Relaxed structures from a DFT study of a Si dangling bond (backed by two N and one O) near the interface of Si4O5N2 on Si(001)

They can include metastable forms and reference structures, such as a clean host or a free molecule. Learned potentials proposed many of the starting structures, and made any amorphous part.

A reaction's end (H8N22O54Si154), relaxed in r2SCAN:
238
Lattice="11.5491 0 0 0 11.5491 0 -0.5436 -0.5228 28.8671" pbc="T T T"
O 10.911 7.294 0.16
O 0.395 11.346 0.303
O 3.304 11.319 0.326
Si 10.301 11.413 0.506
Si 2.196 3.554 0.65
Si 9.299 3.84 0.566
O 5.146 6.021 0.59
Si 4.946 11.247 0.63
Si 4.569 7.532 0.652
Si 5.194 3.281 0.822
Si 9.468 7.444 1.003
Si 2.269 7.585 1.016
Si 1.846 11.348 1.122
Si 9.561 1.787 1.811
O 5.554 8.067 1.837
Si 5.469 5.232 2.035
Si 1.791 5.521 2.019
Si 9.55 9.575 1.963
Si 5.485 1.456 2.133
Si 1.838 1.825 2.23
Si 9.378 5.512 2.226
Si 5.533 9.657 2.289
Si 1.816 9.419 2.38
Si 7.583 1.718 3.262
Si 11.353 1.857 3.41
Si 7.388 5.601 3.414
Si 11.402 5.555 3.426
Si 7.615 9.648 3.391
Si 3.647 5.557 3.504
Si 11.337 9.451 3.514
Si 3.696 1.722 3.629
Si 3.687 9.562 3.74
Si 7.494 3.647 4.733
Si 7.496 7.605 4.704
Si 7.581 -0.068 4.817
Si 11.353 7.494 4.811
Si 11.361 11.446 4.782
Si 3.697 3.683 4.914
Si 11.376 3.7 4.859
Si 3.695 7.508 4.873
Si 3.64 11.445 5.05
Si 9.405 7.529 6.136
Si 9.475 -0.108 6.191
Si 1.744 3.681 6.236
Si 5.642 3.67 6.215
Si 9.412 3.698 6.162
Si 1.732 7.531 6.186
Si 5.638 7.553 6.184
Si 5.656 11.425 6.22
Si 1.665 11.434 6.252
Si 9.416 5.627 7.54
Si 1.706 9.473 7.533
Si 9.442 9.477 7.508
Si 1.721 1.779 7.612
Si 5.624 1.765 7.593
Si 9.452 1.792 7.57
Si 1.742 5.626 7.577
Si 5.646 5.625 7.552
Si 5.615 9.48 7.55
Si 3.677 1.753 8.92
Si 7.534 1.759 8.943
Si 3.696 5.633 8.915
Si 7.531 5.63 8.949
Si 11.352 5.631 8.925
Si 3.646 9.496 8.869
Si 7.536 9.489 8.908
Si 11.355 9.485 8.902
Si 11.362 1.78 8.958
Si -0.177 -0.161 10.311
Si 3.657 -0.168 10.282
Si 7.522 -0.16 10.319
Si -0.177 3.697 10.294
Si 3.683 3.678 10.26
Si 7.52 3.682 10.276
Si -0.176 7.587 10.271
Si 3.658 7.597 10.252
Si 7.53 7.583 10.279
Si 9.435 3.646 11.618
Si 1.769 3.661 11.635
Si 5.596 3.687 11.629
Si 9.461 7.608 11.628
Si 5.581 7.663 11.608
Si 1.762 -0.169 11.686
Si 5.563 -0.159 11.661
Si 9.454 -0.154 11.682
Si 1.746 7.562 11.653
Si 9.479 5.616 12.842
Si 5.535 5.699 12.846
Si 5.561 1.76 13.016
Si 1.754 5.59 12.962
Si 1.744 1.757 13.059
Si 9.442 1.762 13.055
Si 1.801 9.465 13.079
Si 5.613 9.526 13.11
Si 9.447 9.496 13.075
Si 7.514 5.779 14.041
Si -0.215 5.441 14.249
Si 3.693 5.677 14.309
Si -0.186 1.711 14.441
Si 7.478 1.728 14.381
Si 3.672 1.814 14.437
Si -0.154 9.423 14.4
Si 3.711 9.462 14.527
Si 7.554 9.628 14.515
Si 7.327 3.863 15.284
Si -0.127 7.366 15.528
Si 7.526 7.553 15.591
Si 3.612 3.811 15.746
Si -0.187 -0.234 15.813
Si 3.733 -0.099 15.818
Si -0.263 3.616 15.836
Si 3.731 7.477 15.874
Si 7.62 -0.011 16.058
Si 9.067 3.863 16.745
Si 5.623 4.448 16.801
Si 9.484 7.088 16.775
Si 5.777 6.801 16.949
Si 1.682 6.883 16.931
Si 1.745 0.177 17.028
H 1.727 1.675 17.039
Si 1.705 4.373 17.066
Si 5.579 -0.04 17.311
N 9.282 5.432 17.411
Si 9.678 -0.036 17.482
O 8.304 2.76 17.774
O 1.365 7.851 18.23
O 5.363 10.112 18.212
O 6.044 3.956 18.349
N 5.649 1.347 18.427
N 9.767 7.636 18.415
O 10.239 1.122 18.539
O 1.993 3.703 18.546
O 6.278 6.975 18.509
O 9.468 10.238 18.466
Si 6.903 2.599 18.604
Si 9.694 6.008 18.946
Si 1.842 -0.051 19.364
Si 9.381 8.937 19.425
O 11.127 5.446 19.455
N 3.558 -0.102 19.614
O 3.411 8.669 19.563
Si 4.426 9.94 19.554
Si 1.801 8.38 19.688
Si 4.539 1.321 19.792
Si 7.131 7.057 19.888
Si 10.867 1.326 20.042
N 1.044 1.491 19.956
Si 1.927 3.041 20.031
N 7.794 8.659 20.017
O 7.413 2.311 20.105
N 8.479 5.919 20.124
N 1.181 9.994 20.058
N 3.486 2.523 20.578
O 1.349 7.109 20.68
O 7.563 -0.31 20.805
Si 0.44 5.708 20.813
O 10.366 9.028 20.766
O 5.408 9.704 20.816
O 10.601 -0.003 20.916
O 10.15 2.505 20.906
H 6.137 6.828 20.937
O 1.327 4.308 20.957
Si 7.013 9.74 21.073
Si 7.051 1.177 21.229
Si -0.107 10.196 21.186
N 5.373 1.151 21.337
Si 9.009 5.645 21.732
N 10.745 5.87 22.028
H 2.914 0.514 22.094
Si 3.892 1.603 22.078
O 8.617 4.156 22.229
Si 9.244 2.672 22.268
O 7.992 1.647 22.456
O 8.094 6.695 22.559
O 7.315 9.271 22.608
O 0.536 10.376 22.675
H 1.038 2.693 22.998
Si 7.226 7.817 23.323
H 1.627 2.667 23.449
O 5.638 7.43 23.37
O 10.156 2.442 23.572
O 3.997 2.024 23.653
H 1.248 4.754 23.741
Si 10.955 6.178 23.716
O 10.783 7.764 24.058
Si 1.002 10.893 24.168
H 7.072 4.383 24.332
N 0.86 5.494 24.311
O 3.224 8.093 24.341
O 2.508 -0.057 24.37
O 9.647 5.543 24.46
O 0.035 0.543 24.642
Si 4.704 7.513 24.691
Si 3.592 1.031 24.919
N 7.832 7.75 24.925
Si 10.477 1.668 24.951
N 0.876 9.485 25.128
N 7.108 4.952 25.167
Si 8.382 6.087 25.319
Si 10.9 8.761 25.34
O 4.911 0.25 25.435
O 4.598 6.026 25.372
O 9.786 9.922 25.437
Si 2.196 8.506 25.549
O 9.197 0.93 25.617
N 5.376 8.618 25.827
O 11.001 2.791 25.976
Si 1.348 5.559 25.967
Si 7.057 8.83 26.041
N 7.271 10.552 26.031
O 3.033 1.955 26.125
Si 5.731 5.145 26.165
O 1.817 7.083 26.232
Si 8.896 11.019 26.25
O 2.473 4.47 26.385
Si 5.933 -0.086 26.666
O 10.878 7.91 26.71
O 2.959 9.391 26.655
N 5.096 3.673 26.791
N 8.866 6.152 26.945
Si 3.401 3.29 27.008
N 0.005 5.258 27.01
Si 4.45 9.103 27.177
O 6.488 1.298 27.305
Si -0.394 3.619 27.348
O 6.29 6.034 27.416
Si 10.455 6.511 27.424
O 7.453 8.379 27.558
O 9.223 11.01 27.843
Si 6.078 2.754 27.927
N 5.102 10.534 27.892
Si 7.623 6.792 27.95
O 0.723 2.828 28.196
O 4.365 7.886 28.22
O 9.891 3.598 28.323
O 7.433 3.448 28.474
H 1.205 7.31 28.529
N 3.189 2.986 28.724

A reaction's end (H8N22O54Si154), relaxed in r2SCAN:
238
Lattice="11.5491 0 0 0 11.5491 0 -0.5436 -0.5228 28.8671" pbc="T T T"
O 10.909 7.295 0.163
O 0.39 11.349 0.29
O 3.299 11.319 0.31
Si 10.295 11.418 0.492
Si 2.211 3.543 0.634
Si 9.289 3.84 0.562
O 5.136 6.021 0.575
Si 4.567 7.536 0.639
Si 4.944 11.254 0.601
Si 5.196 3.274 0.79
Si 9.463 7.445 1.001
Si 2.268 7.584 1.006
Si 1.842 11.347 1.109
Si 9.559 1.788 1.806
O 5.556 8.07 1.82
Si 5.461 5.225 2.015
Si 1.797 5.515 2.006
Si 9.548 9.578 1.955
Si 5.485 1.457 2.116
Si 1.841 1.822 2.223
Si 9.366 5.511 2.223
Si 5.535 9.663 2.266
Si 1.814 9.419 2.37
Si 7.58 1.717 3.255
Si 11.355 1.857 3.403
Si 7.377 5.599 3.409
Si 11.401 5.55 3.413
Si 7.611 9.65 3.383
Si 3.648 5.555 3.496
Si 11.336 9.452 3.507
Si 3.701 1.72 3.621
Si 3.69 9.563 3.725
Si 7.492 3.646 4.73
Si 7.492 7.605 4.699
Si 7.579 -0.069 4.813
Si 11.353 7.492 4.802
Si 11.362 11.445 4.777
Si 3.698 3.682 4.909
Si 11.376 3.7 4.854
Si 3.698 7.51 4.865
Si 3.643 11.443 5.043
Si 9.404 7.527 6.13
Si 9.475 -0.108 6.188
Si 1.744 3.681 6.233
Si 5.641 3.67 6.215
Si 9.412 3.698 6.16
Si 1.733 7.531 6.18
Si 5.637 7.554 6.183
Si 1.667 11.433 6.247
Si 5.656 11.424 6.22
Si 9.417 5.627 7.541
Si 1.706 9.473 7.53
Si 9.443 9.475 7.507
Si 1.722 1.778 7.61
Si 5.624 1.764 7.594
Si 9.453 1.791 7.57
Si 1.743 5.627 7.577
Si 5.648 5.625 7.554
Si 5.616 9.48 7.552
Si 3.677 1.752 8.922
Si 7.536 1.759 8.947
Si 3.696 5.633 8.918
Si 11.353 5.631 8.93
Si 3.645 9.496 8.87
Si 7.538 9.489 8.912
Si 11.356 9.484 8.903
Si 11.363 1.778 8.96
Si 7.534 5.63 8.954
Si -0.175 -0.163 10.316
Si 3.658 -0.169 10.287
Si 7.525 -0.16 10.325
Si -0.175 3.694 10.3
Si 3.683 3.676 10.263
Si 7.523 3.68 10.283
Si -0.174 7.589 10.279
Si 3.658 7.599 10.256
Si 7.533 7.585 10.287
Si 9.438 3.641 11.63
Si 1.772 3.658 11.642
Si 5.596 3.685 11.633
Si 9.464 7.613 11.641
Si 5.58 7.666 11.614
Si 1.764 -0.171 11.694
Si 5.564 -0.159 11.668
Si 9.457 -0.155 11.692
Si 1.749 7.564 11.663
Si 5.53 5.699 12.848
Si 9.482 5.616 12.85
Si 5.563 1.759 13.025
Si 1.756 5.588 12.969
Si 1.75 1.754 13.07
Si 9.446 1.756 13.075
Si 1.805 9.466 13.094
Si 5.615 9.528 13.123
Si 9.45 9.501 13.096
Si 7.509 5.782 14.039
Si -0.211 5.441 14.258
Si 3.693 5.673 14.319
Si 7.476 1.723 14.398
Si -0.147 9.427 14.422
Si -0.174 1.706 14.46
Si 3.677 1.812 14.453
Si 3.716 9.466 14.547
Si 7.551 9.635 14.537
Si 7.322 3.868 15.281
Si -0.125 7.364 15.542
Si 7.52 7.548 15.595
Si -0.158 -0.233 15.846
Si 3.752 -0.094 15.847
Si -0.261 3.616 15.846
Si 3.611 3.809 15.762
Si 3.731 7.473 15.884
Si 7.612 -0.004 16.097
Si 9.06 3.855 16.739
Si 5.627 4.436 16.814
Si 9.477 7.078 16.775
Si 1.683 6.884 16.948
Si 5.774 6.79 16.956
Si 1.778 0.184 17.075
H 1.75 1.681 17.073
Si 1.704 4.373 17.087
Si 5.567 -0.034 17.386
N 9.278 5.422 17.42
Si 9.691 -0.017 17.495
O 8.279 2.722 17.723
O 1.38 7.858 18.246
O 5.306 10.118 18.275
O 6.053 3.93 18.358
N 9.757 7.638 18.414
O 10.274 1.146 18.542
N 5.629 1.318 18.537
O 6.271 6.966 18.517
O 9.465 10.255 18.477
Si 6.907 2.568 18.612
O 1.985 3.71 18.572
Si 9.693 6.009 18.951
Si 1.864 -0.042 19.423
Si 9.366 8.943 19.417
O 11.129 5.456 19.465
O 3.4 8.668 19.635
Si 4.413 9.936 19.643
Si 1.788 8.389 19.712
N 3.554 -0.112 19.807
Si 7.126 7.056 19.892
Si 4.53 1.3 19.952
Si 10.905 1.353 20.044
N 1.085 1.504 19.991
N 7.78 8.662 20.013
O 7.544 2.304 20.07
Si 1.952 3.069 20.068
N 8.477 5.921 20.128
N 1.159 10.002 20.066
N 3.52 2.592 20.613
O 1.329 7.126 20.702
O 7.549 -0.311 20.8
Si 0.436 5.72 20.826
O 10.337 9.041 20.765
O 10.594 0.025 20.904
O 10.231 2.554 20.913
H 6.136 6.826 20.945
O 5.415 9.7 20.885
O 1.347 4.339 20.98
Si 7.024 9.735 21.093
Si 7.154 1.205 21.214
Si -0.139 10.207 21.178
N 5.487 1.344 21.408
Si 9.009 5.645 21.733
N 10.739 5.872 22.034
Si 4.466 2.541 22.113
O 8.632 4.152 22.23
Si 9.32 2.695 22.271
O 8.108 1.627 22.441
H 5.067 3.853 22.407
O 8.091 6.686 22.564
O 7.358 9.272 22.621
O 0.478 10.373 22.673
H 0.958 2.653 22.998
H 1.654 2.562 23.241
Si 7.237 7.817 23.327
O 5.646 7.441 23.358
O 3.883 2.007 23.537
O 10.219 2.475 23.584
Si 10.952 6.17 23.721
H 1.17 4.667 23.769
O 10.788 7.753 24.07
Si 0.993 10.888 24.144
O 2.51 -0.076 24.241
H 7.081 4.386 24.326
N 0.855 5.47 24.301
O 3.225 8.09 24.319
O 9.644 5.534 24.462
O 0.055 0.544 24.665
Si 4.705 7.516 24.674
Si 3.581 1.019 24.805
N 7.835 7.745 24.929
Si 10.494 1.67 24.958
N 0.877 9.484 25.113
N 7.11 4.951 25.163
O 4.909 0.255 25.347
Si 8.383 6.084 25.323
Si 10.903 8.761 25.343
O 4.599 6.027 25.354
O 9.785 9.92 25.434
Si 2.193 8.498 25.525
O 9.196 0.929 25.587
N 5.373 8.618 25.813
O 3.042 1.935 26.043
O 10.989 2.789 25.997
Si 1.346 5.545 25.955
Si 7.053 8.831 26.035
N 7.265 10.552 26.006
Si 5.727 5.145 26.153
O 1.814 7.072 26.202
Si 8.889 11.023 26.233
O 2.465 4.447 26.363
Si 5.909 -0.081 26.604
O 2.951 9.382 26.634
O 10.883 7.916 26.717
N 5.091 3.667 26.761
N 8.868 6.156 26.947
Si 3.398 3.255 26.959
N 0.01 5.26 27.014
O 6.469 1.3 27.245
Si 4.443 9.105 27.158
Si -0.396 3.624 27.361
O 6.288 6.03 27.407
Si 10.459 6.514 27.426
O 7.443 8.382 27.554
N 5.083 10.552 27.849
O 9.213 11.023 27.828
Si 6.078 2.748 27.893
Si 7.619 6.794 27.946
O 0.716 2.818 28.198
O 4.365 7.893 28.208
O 9.898 3.623 28.345
O 7.44 3.426 28.441
H 1.206 7.309 28.518
N 3.192 2.954 28.683

A reaction's end (H8N22O54Si154), relaxed in r2SCAN:
238
Lattice="11.5491 0 0 0 11.5491 0 -0.5436 -0.5228 28.8671" pbc="T T T"
O 10.911 7.299 0.147
O 0.396 11.344 0.304
O 3.305 11.317 0.328
Si 10.302 11.41 0.508
Si 9.303 3.837 0.566
O 5.146 6.021 0.589
Si 4.948 11.246 0.632
Si 2.203 3.554 0.653
Si 4.566 7.531 0.651
Si 5.202 3.28 0.824
Si 9.472 7.443 0.999
Si 2.269 7.583 1.021
Si 1.847 11.346 1.123
Si 9.563 1.784 1.812
O 5.554 8.068 1.833
Si 5.473 5.234 2.034
Si 1.794 5.519 2.023
Si 9.553 9.572 1.964
Si 5.488 1.455 2.135
Si 1.84 1.824 2.231
Si 9.383 5.511 2.225
Si 5.534 9.656 2.289
Si 1.818 9.419 2.384
Si 7.585 1.717 3.264
Si 11.355 1.856 3.411
Si 7.392 5.602 3.413
Si 11.405 5.553 3.428
Si 7.616 9.646 3.392
Si 3.651 5.556 3.505
Si 11.338 9.45 3.517
Si 3.699 1.721 3.63
Si 3.69 9.561 3.742
Si 7.497 3.647 4.732
Si 7.498 7.604 4.705
Si 7.583 -0.07 4.818
Si 11.355 7.493 4.813
Si 11.362 11.445 4.783
Si 3.699 3.682 4.915
Si 11.378 3.699 4.86
Si 3.698 7.508 4.875
Si 3.642 11.444 5.051
Si 9.407 7.528 6.137
Si 9.477 -0.108 6.193
Si 1.746 3.68 6.236
Si 5.644 3.67 6.215
Si 9.413 3.698 6.163
Si 1.734 7.53 6.187
Si 5.64 7.552 6.185
Si 5.658 11.424 6.221
Si 1.667 11.433 6.253
Si 9.418 5.627 7.541
Si 1.708 9.473 7.534
Si 9.444 9.476 7.509
Si 1.723 1.779 7.612
Si 5.626 1.765 7.593
Si 9.453 1.791 7.571
Si 1.744 5.626 7.578
Si 5.648 5.624 7.553
Si 5.617 9.479 7.551
Si 3.679 1.753 8.92
Si 7.536 1.759 8.944
Si 3.697 5.633 8.916
Si 7.532 5.629 8.95
Si 11.353 5.631 8.926
Si 3.647 9.495 8.869
Si 7.538 9.489 8.909
Si 11.356 9.485 8.903
Si 11.364 1.779 8.959
Si -0.176 -0.161 10.311
Si 3.658 -0.168 10.282
Si 7.523 -0.16 10.32
Si -0.176 3.696 10.295
Si 3.683 3.678 10.26
Si 7.521 3.682 10.277
Si -0.175 7.587 10.272
Si 3.659 7.597 10.253
Si 7.531 7.583 10.28
Si 9.436 3.646 11.618
Si 1.77 3.66 11.636
Si 5.596 3.687 11.629
Si 9.462 7.609 11.629
Si 5.582 7.663 11.608
Si 1.763 -0.169 11.687
Si 5.564 -0.159 11.661
Si 9.455 -0.154 11.682
Si 1.747 7.562 11.654
Si 9.479 5.617 12.843
Si 5.535 5.699 12.846
Si 5.561 1.76 13.016
Si 1.755 5.59 12.962
Si 1.745 1.757 13.06
Si 9.442 1.763 13.056
Si 1.802 9.465 13.08
Si 5.613 9.526 13.111
Si 9.447 9.497 13.076
Si 7.513 5.78 14.041
Si -0.215 5.441 14.249
Si 3.693 5.677 14.309
Si -0.186 1.712 14.442
Si 7.478 1.727 14.381
Si 3.673 1.814 14.437
Si -0.154 9.423 14.401
Si 3.711 9.462 14.528
Si 7.554 9.63 14.515
Si 7.326 3.863 15.283
Si -0.127 7.366 15.529
Si 7.524 7.554 15.59
Si 3.612 3.811 15.745
Si -0.188 -0.233 15.813
Si 3.733 -0.099 15.819
Si -0.264 3.617 15.836
Si 3.731 7.477 15.875
Si 7.62 -0.01 16.059
Si 9.065 3.863 16.744
Si 5.623 4.448 16.801
Si 9.482 7.089 16.773
Si 1.682 6.882 16.931
Si 1.745 0.178 17.027
H 1.727 1.677 17.036
Si 5.777 6.801 16.95
Si 1.705 4.372 17.066
Si 5.578 -0.039 17.313
N 9.276 5.433 17.409
Si 9.678 -0.034 17.483
O 8.303 2.76 17.773
O 1.365 7.85 18.23
O 5.363 10.114 18.215
O 6.044 3.957 18.348
N 5.647 1.349 18.428
N 9.763 7.637 18.414
O 10.239 1.122 18.541
O 1.994 3.698 18.544
O 6.276 6.975 18.511
O 9.466 10.238 18.466
Si 6.902 2.599 18.604
Si 9.689 6.009 18.944
Si 1.841 -0.048 19.364
O 11.123 5.446 19.449
Si 9.38 8.938 19.424
N 3.557 -0.101 19.616
O 3.411 8.671 19.565
Si 4.425 9.943 19.557
Si 1.801 8.383 19.687
Si 4.538 1.324 19.794
Si 7.13 7.059 19.889
Si 10.866 1.327 20.045
N 1.044 1.493 19.957
Si 1.927 3.044 20.033
N 7.794 8.661 20.018
O 7.413 2.312 20.104
N 8.478 5.92 20.125
N 1.18 9.996 20.055
N 3.485 2.525 20.581
O 1.348 7.112 20.681
O 7.562 -0.308 20.809
Si 0.436 5.71 20.803
O 10.367 9.028 20.764
O 5.408 9.704 20.819
O 10.602 -0.002 20.919
O 10.148 2.504 20.908
O 1.338 4.323 20.948
H 6.138 6.831 20.941
Si 7.013 9.741 21.075
Si 7.05 1.18 21.23
Si -0.107 10.195 21.184
N 5.372 1.154 21.338
Si 9.013 5.646 21.731
N 10.749 5.879 22.024
H 2.917 0.513 22.095
Si 3.891 1.606 22.083
O 8.627 4.159 22.235
Si 9.247 2.671 22.273
O 7.988 1.653 22.456
O 8.098 6.688 22.568
O 7.317 9.268 22.609
O 0.542 10.371 22.672
H 1.212 2.244 22.95
H 1.392 2.911 23.219
Si 7.228 7.814 23.324
O 5.638 7.431 23.37
O 10.147 2.433 23.58
O 4.003 2.023 23.656
H 1.6 5.356 23.657
Si 10.955 6.189 23.714
O 10.742 7.785 24.016
Si 1.005 10.882 24.168
H 7.081 4.373 24.33
N 0.858 5.509 24.33
O 3.217 8.068 24.346
O 2.506 -0.06 24.373
O 9.672 5.541 24.482
O 0.029 0.525 24.641
Si 4.707 7.506 24.693
Si 3.587 1.035 24.92
N 7.83 7.744 24.928
Si 10.476 1.657 24.952
N 0.876 9.464 25.119
N 7.117 4.944 25.163
Si 8.387 6.082 25.319
Si 10.89 8.753 25.316
O 4.905 0.252 25.44
O 4.605 6.013 25.359
O 9.783 9.917 25.441
O 9.194 0.923 25.621
Si 2.197 8.497 25.562
N 5.373 8.612 25.829
O 11.002 2.77 25.985
Si 1.354 5.565 25.988
Si 7.054 8.825 26.043
N 7.267 10.546 26.032
O 3.031 1.958 26.128
Si 5.737 5.135 26.16
O 1.859 7.078 26.277
Si 8.893 11.013 26.254
O 2.483 4.48 26.405
O 2.962 9.407 26.645
Si 5.931 -0.087 26.666
O 10.883 7.883 26.675
N 5.102 3.666 26.79
N 8.86 6.145 26.947
Si 3.405 3.289 27.013
N -0.003 5.249 26.994
Si 4.448 9.105 27.177
O 6.493 1.293 27.307
Si -0.391 3.608 27.346
O 6.286 6.031 27.411
Si 10.45 6.502 27.413
O 7.449 8.374 27.56
O 9.219 11.002 27.846
Si 6.084 2.75 27.927
N 5.104 10.532 27.894
Si 7.618 6.787 27.951
O 0.733 2.831 28.197
O 4.355 7.888 28.219
O 9.9 3.597 28.329
O 7.44 3.445 28.47
H 1.197 7.309 28.538
N 3.197 2.983 28.729

A reaction's end (H8N22O54Si154), relaxed in r2SCAN:
238
Lattice="11.5491 0 0 0 11.5491 0 -0.5436 -0.5228 28.8671" pbc="T T T"
O 10.913 7.294 0.163
O 0.396 11.347 0.297
O 3.304 11.321 0.323
Si 10.301 11.415 0.496
Si 9.299 3.839 0.573
O 5.147 6.019 0.591
Si 4.947 11.248 0.625
Si 2.195 3.553 0.65
Si 4.57 7.53 0.653
Si 5.196 3.278 0.828
Si 9.469 7.445 1.005
Si 2.271 7.584 1.016
Si 1.846 11.348 1.118
Si 9.561 1.784 1.811
O 5.554 8.068 1.837
Si 5.47 5.232 2.037
Si 1.79 5.521 2.019
Si 9.551 9.578 1.958
Si 5.485 1.452 2.136
Si 1.836 1.823 2.23
Si 9.376 5.513 2.229
Si 5.533 9.659 2.285
Si 1.816 9.42 2.377
Si 7.583 1.717 3.262
Si 11.352 1.855 3.41
Si 7.387 5.602 3.416
Si 11.402 5.555 3.426
Si 7.615 9.65 3.388
Si 3.646 5.556 3.503
Si 11.337 9.453 3.512
Si 3.695 1.72 3.629
Si 3.687 9.563 3.737
Si 7.494 3.647 4.733
Si 7.495 7.608 4.703
Si 7.581 -0.069 4.817
Si 11.353 7.496 4.81
Si 11.361 11.445 4.782
Si 3.696 3.683 4.913
Si 11.376 3.7 4.858
Si 3.695 7.51 4.871
Si 3.639 11.444 5.05
Si 9.404 7.531 6.134
Si 9.475 -0.108 6.192
Si 1.743 3.68 6.235
Si 5.641 3.67 6.214
Si 9.412 3.698 6.162
Si 1.733 7.532 6.184
Si 5.637 7.554 6.182
Si 5.655 11.424 6.22
Si 1.665 11.433 6.253
Si 5.646 5.625 7.55
Si 9.416 5.628 7.538
Si 1.706 9.473 7.534
Si 5.615 9.48 7.55
Si 9.442 9.477 7.508
Si 1.722 1.779 7.612
Si 5.624 1.765 7.592
Si 9.452 1.792 7.57
Si 1.742 5.627 7.575
Si 3.678 1.753 8.92
Si 7.534 1.76 8.943
Si 3.696 5.633 8.913
Si 7.531 5.63 8.947
Si 11.352 5.632 8.923
Si 3.646 9.496 8.869
Si 7.535 9.489 8.908
Si 11.355 9.485 8.902
Si 11.362 1.78 8.958
Si -0.177 -0.161 10.31
Si 3.658 -0.168 10.282
Si 7.522 -0.16 10.319
Si -0.177 3.698 10.292
Si 3.683 3.679 10.259
Si 7.519 3.683 10.275
Si -0.176 7.587 10.271
Si 3.659 7.596 10.252
Si 7.53 7.583 10.279
Si 9.435 3.647 11.616
Si 1.769 3.662 11.633
Si 5.596 3.689 11.629
Si 9.461 7.608 11.628
Si 5.581 7.662 11.609
Si 1.762 -0.169 11.685
Si 5.563 -0.159 11.662
Si 9.454 -0.154 11.681
Si 1.746 7.561 11.653
Si 9.478 5.616 12.842
Si 5.535 5.699 12.849
Si 5.561 1.762 13.015
Si 1.754 5.59 12.962
Si 1.744 1.759 13.055
Si 9.442 1.763 13.053
Si 1.803 9.464 13.078
Si 5.614 9.525 13.111
Si 9.447 9.496 13.074
Si 7.514 5.777 14.044
Si -0.216 5.439 14.247
Si 3.691 5.679 14.311
Si -0.185 1.711 14.439
Si 7.479 1.729 14.38
Si 3.67 1.819 14.433
Si -0.153 9.421 14.397
Si 3.711 9.463 14.528
Si 7.555 9.627 14.515
Si 7.326 3.861 15.288
Si -0.128 7.365 15.524
Si 7.527 7.551 15.593
Si 3.609 3.812 15.748
Si -0.183 -0.235 15.807
Si 3.733 -0.093 15.813
Si -0.266 3.614 15.836
Si 3.73 7.478 15.879
Si 7.622 -0.01 16.055
Si 9.065 3.858 16.751
Si 5.62 4.447 16.803
Si 9.487 7.084 16.775
Si 1.677 6.884 16.931
Si 1.747 0.177 17.026
H 1.727 1.676 17.039
Si 5.778 6.8 16.951
Si 1.7 4.376 17.066
Si 5.579 -0.035 17.305
N 9.288 5.428 17.413
Si 9.683 -0.039 17.475
O 8.302 2.761 17.785
O 1.349 7.845 18.232
O 5.356 10.112 18.192
N 5.651 1.342 18.435
O 6.039 3.954 18.351
N 9.777 7.632 18.414
O 10.245 1.122 18.526
O 6.283 6.972 18.509
O 9.477 10.235 18.46
Si 6.899 2.6 18.613
O 1.98 3.713 18.551
Si 9.704 6.005 18.948
Si 1.843 -0.054 19.362
Si 9.391 8.935 19.42
O 11.135 5.441 19.46
O 3.408 8.666 19.53
Si 4.426 9.934 19.537
N 3.559 -0.107 19.62
Si 1.801 8.377 19.685
Si 4.54 1.316 19.798
Si 7.14 7.058 19.886
Si 10.867 1.326 20.032
N 1.046 1.489 19.953
Si 1.925 3.04 20.03
N 7.806 8.659 20.012
O 7.398 2.318 20.118
N 8.487 5.919 20.125
N 1.178 9.994 20.057
N 3.489 2.529 20.57
O 1.358 7.103 20.681
O 7.559 -0.305 20.811
Si 0.446 5.702 20.819
O 10.37 9.025 20.766
O 5.423 9.691 20.784
O 10.594 -0.004 20.901
O 10.144 2.505 20.889
H 6.147 6.832 20.937
O 1.328 4.296 20.976
Si 7.02 9.738 21.064
Si 7.046 1.18 21.242
Si -0.112 10.199 21.184
N 5.364 1.15 21.354
Si 9.014 5.642 21.733
N 10.75 5.868 22.031
H 2.874 0.557 22.091
Si 3.878 1.623 22.078
H 3.032 9.894 22.115
O 8.626 4.153 22.23
Si 9.255 2.669 22.262
H 3.298 9.268 22.41
O 8 1.648 22.46
O 8.095 6.689 22.561
O 7.308 9.263 22.601
O 0.508 10.392 22.681
Si 7.224 7.811 23.32
O 5.636 7.422 23.374
O 10.185 2.44 23.555
O 3.954 2.051 23.652
H 1.271 4.745 23.737
Si 10.961 6.163 23.72
O 10.795 7.748 24.068
Si 1.003 10.895 24.17
H 7.078 4.374 24.34
N 0.863 5.468 24.315
O 2.511 -0.06 24.371
O 3.225 8.058 24.361
O 9.649 5.534 24.462
O 0.057 0.558 24.654
Si 4.711 7.496 24.703
Si 3.582 1.043 24.918
Si 10.483 1.673 24.944
N 7.832 7.746 24.923
N 0.88 9.481 25.124
N 7.115 4.944 25.174
Si 8.386 6.083 25.321
Si 10.903 8.757 25.34
O 4.913 0.27 25.424
O 4.607 6.012 25.382
O 9.789 9.92 25.427
O 9.199 0.927 25.594
Si 2.193 8.498 25.556
N 5.378 8.613 25.828
O 10.985 2.796 25.979
Si 1.348 5.55 25.972
Si 7.059 8.829 26.039
N 7.27 10.551 26.023
O 3.029 1.953 26.136
Si 5.74 5.133 26.175
O 1.803 7.078 26.237
Si 8.898 11.02 26.238
O 2.479 4.471 26.398
Si 5.931 -0.083 26.656
O 10.876 7.917 26.718
O 2.959 9.384 26.657
N 5.1 3.664 26.798
N 8.87 6.155 26.946
Si 3.404 3.287 27.017
N 0.003 5.257 27.012
Si 4.452 9.1 27.177
O 6.493 1.293 27.306
Si -0.398 3.619 27.352
O 6.295 6.028 27.423
Si 10.458 6.513 27.426
O 7.455 8.38 27.556
O 9.227 11.016 27.83
Si 6.081 2.746 27.933
N 5.1 10.537 27.883
Si 7.627 6.793 27.952
O 0.726 2.829 28.193
O 4.37 7.884 28.221
O 9.895 3.601 28.335
O 7.435 3.442 28.477
H 1.207 7.309 28.529
N 3.191 2.983 28.731
